Relaxed structures: Im-3m W(100) on I41/amd Mo2N(001)

2 cells of W(100) on 1 of Mo2N(001), with [011] along [100]; the film is strained by −4.8% and −4.8% in the plane and +3.8% along its normal. The learned potential PET-MAD placed the film on the substrate, for up to three pairs of terminations. DFT then relaxed up to 6 Å on each side of the interface, with the rest of the substrate held and the rest of the film rigid, and the same atoms of each slab alone.

The interface (Mo12N6W16), relaxed in r2SCAN+rVV10:
34
Lattice="4.2552 0 0 0 4.2552 0 0 0 38.4" pbc="T T F"
N 4.229 2.052 7.523
Mo 2.103 2.256 7.818
Mo 4.241 4.224 7.866
Mo 2.104 0.007 9.575
Mo 4.226 2.08 9.693
N 2.089 2.107 9.815
Mo 4.221 0.022 11.62
N 2.077 0.001 11.701
Mo 2.145 2.131 11.885
Mo 0.008 2.124 13.636
N 0.007 4.249 13.692
Mo 2.133 4.249 13.786
Mo 2.137 2.132 15.486
N 0.009 2.12 15.741
Mo 0.003 4.254 15.786
N 2.132 2.129 17.553
Mo 2.134 0.002 17.748
Mo 0.006 2.132 17.844
W 0.006 0.005 19.555
W 2.134 2.132 19.618
W 2.134 0.006 21.23
W 0.006 2.133 21.249
W 0.006 0.006 22.884
W 2.134 2.134 22.895
W 2.134 0.007 24.54
W 0.007 2.135 24.549
W 0.007 0.007 26.183
W 2.135 2.135 26.183
W 2.135 0.008 27.812
W 0.007 2.135 27.812
W 0.011 0.009 29.475
W 2.138 2.137 29.475
W 2.144 0.011 31.02
W 0.017 2.138 31.02

The strained slab of Im-3m W(100) alone (W16), relaxed in r2SCAN+rVV10:
16
Lattice="4.2552 0 0 0 4.2552 0 0 0 25.6" pbc="T T F"
W 0.017 0.289 7.11
W 2.145 1.954 7.109
W 2.145 0.032 8.729
W 0.017 2.212 8.729
W 0.017 0.069 10.358
W 2.145 2.175 10.358
W 2.145 0.059 12.012
W 0.017 2.185 12.012
W 0.017 0.058 13.645
W 2.145 2.186 13.645
W 2.145 0.059 15.274
W 0.017 2.186 15.274
W 0.021 0.06 16.938
W 2.148 2.188 16.938
W 2.154 0.061 18.483
W 0.027 2.189 18.483
